Relaxed structures: HfTiInN

One point defect at a time was put into HfTiInN: N vacancy (next to 6 Ti); Hf-on-Ti antisite; Ti-on-In antisite. The perfect cell has 32 atoms. Its lattice was held, and the atoms relaxed.

A neutral N vacancy (next to 6 Ti) in HfTiInN (P-3m1), 32-atom cell, relaxed in r2SCAN:
{"group": "P-3m1", "cell": {"a": 6.326, "c": 14.388}, "sites": [["Hf", "2d", "1/3", "2/3", 0.9123], ["Hf", "6i", 0.1665, 0.3331, 0.0889], ["In", "2d", "1/3", "2/3", 0.2608], ["In", "6i", 0.1662, 0.3323, 0.7384], ["N", "1a", 0, 0, 0], ["N", "3e", 0, 0.5, 0], ["N", "3f", 0, 0.5, 0.5], ["Ti", "2d", "1/3", "2/3", 0.5744], ["Ti", "6i", 0.1737, 0.3474, 0.425]]}

A neutral N vacancy (next to 6 Ti) in HfTiInN (P-3m1), 32-atom cell, relaxed in PBEsol:
{"group": "P-3m1", "cell": {"a": 6.29, "c": 14.266}, "sites": [["Hf", "2d", "1/3", "2/3", 0.9121], ["Hf", "6i", 0.1666, 0.3332, 0.0887], ["In", "2d", "1/3", "2/3", 0.261], ["In", "6i", 0.1661, 0.3322, 0.7381], ["N", "1a", 0, 0, 0], ["N", "3e", 0, 0.5, 0], ["N", "3f", 0, 0.5, 0.5], ["Ti", "2d", "1/3", "2/3", 0.5743], ["Ti", "6i", 0.1736, 0.3473, 0.425]]}

A neutral Hf-on-Ti antisite in HfTiInN (P-3m1), 32-atom cell, relaxed in r2SCAN:
{"group": "P3m1", "cell": {"a": 6.326, "c": 14.388}, "sites": [["Hf", "1a", 0, 0, 0.0887], ["Hf", "1a", 0, 0, 0.4208], ["Hf", "1c", "2/3", "1/3", 0.9106], ["Hf", "3d", 0.1666, 0.3333, 0.9108], ["Hf", "3d", 0.5003, 0.0006, 0.0877], ["In", "1a", 0, 0, 0.7385], ["In", "1c", "2/3", "1/3", 0.2623], ["In", "3d", 0.1699, 0.3397, 0.2589], ["In", "3d", 0.5001, 0.0001, 0.7388], ["N", "1b", "1/3", "2/3", 0.5011], ["N", "1b", "1/3", "2/3", 0.9996], ["N", "3d", 0.3329, 0.1664, 0.9992], ["N", "3d", 0.3371, 0.1685, 0.5024], ["Ti", "1c", "2/3", "1/3", 0.5758], ["Ti", "3d", 0.001, 0.5005, 0.4267], ["Ti", "3d", 0.1682, 0.3364, 0.5763]]}

A neutral Hf-on-Ti antisite in HfTiInN (P-3m1), 32-atom cell, relaxed in PBEsol:
{"group": "P3m1", "cell": {"a": 6.29, "c": 14.266}, "sites": [["Hf", "1a", 0, 0, 0.0886], ["Hf", "1a", 0, 0, 0.421], ["Hf", "1c", "2/3", "1/3", 0.9106], ["Hf", "3d", 0.1666, 0.3332, 0.9108], ["Hf", "3d", 0.5003, 0.0005, 0.0877], ["In", "1a", 0, 0, 0.7381], ["In", "1c", "2/3", "1/3", 0.2626], ["In", "3d", 0.17, 0.3399, 0.2592], ["In", "3d", 0.5, 0, 0.7385], ["N", "1b", "1/3", "2/3", 0.501], ["N", "1b", "1/3", "2/3", 0.9995], ["N", "3d", 0.3329, 0.1664, 0.9993], ["N", "3d", 0.3375, 0.1687, 0.5025], ["Ti", "1c", "2/3", "1/3", 0.5755], ["Ti", "3d", 0.0007, 0.5003, 0.4273], ["Ti", "3d", 0.168, 0.3361, 0.5758]]}

A neutral Ti-on-In antisite in HfTiInN (P-3m1), 32-atom cell, relaxed in r2SCAN:
{"group": "P3m1", "cell": {"a": 6.326, "c": 14.388}, "sites": [["Hf", "1a", 0, 0, 0.0899], ["Hf", "1c", "2/3", "1/3", 0.9089], ["Hf", "3d", 0.1651, 0.3302, 0.912], ["Hf", "3d", 0.5, 0, 0.0891], ["In", "1c", "2/3", "1/3", 0.2622], ["In", "3d", 0.0049, 0.5024, 0.7378], ["In", "3d", 0.1674, 0.3348, 0.262], ["N", "1b", "1/3", "2/3", 0.0002], ["N", "1b", "1/3", "2/3", 0.5001], ["N", "3d", 0.3351, 0.1676, 0.0002], ["N", "3d", 0.3353, 0.1676, 0.499], ["Ti", "1a", 0, 0, 0.4236], ["Ti", "1a", 0, 0, 0.7402], ["Ti", "1c", "2/3", "1/3", 0.5757], ["Ti", "3d", 0.1618, 0.3236, 0.5736], ["Ti", "3d", 0.5, 0.0001, 0.426]]}

A neutral Ti-on-In antisite in HfTiInN (P-3m1), 32-atom cell, relaxed in PBEsol:
{"group": "P3m1", "cell": {"a": 6.29, "c": 14.266}, "sites": [["Hf", "1a", 0, 0, 0.0897], ["Hf", "1c", "2/3", "1/3", 0.9095], ["Hf", "3d", 0.165, 0.3299, 0.9119], ["Hf", "3d", 0.5, 0, 0.0889], ["In", "1c", "2/3", "1/3", 0.2625], ["In", "3d", 0.0041, 0.5021, 0.7375], ["In", "3d", 0.1673, 0.3346, 0.2623], ["N", "1b", "1/3", "2/3", 0.5005], ["N", "1b", "1/3", "2/3", 0.9999], ["N", "3d", 0.3348, 0.1674, 0.499], ["N", "3d", 0.3349, 0.1675, 0.0004], ["Ti", "1a", 0, 0, 0.4242], ["Ti", "1a", 0, 0, 0.7399], ["Ti", "1c", "2/3", "1/3", 0.5748], ["Ti", "3d", 0.1625, 0.3249, 0.5732], ["Ti", "3d", 0.5001, 0.0001, 0.4265]]}
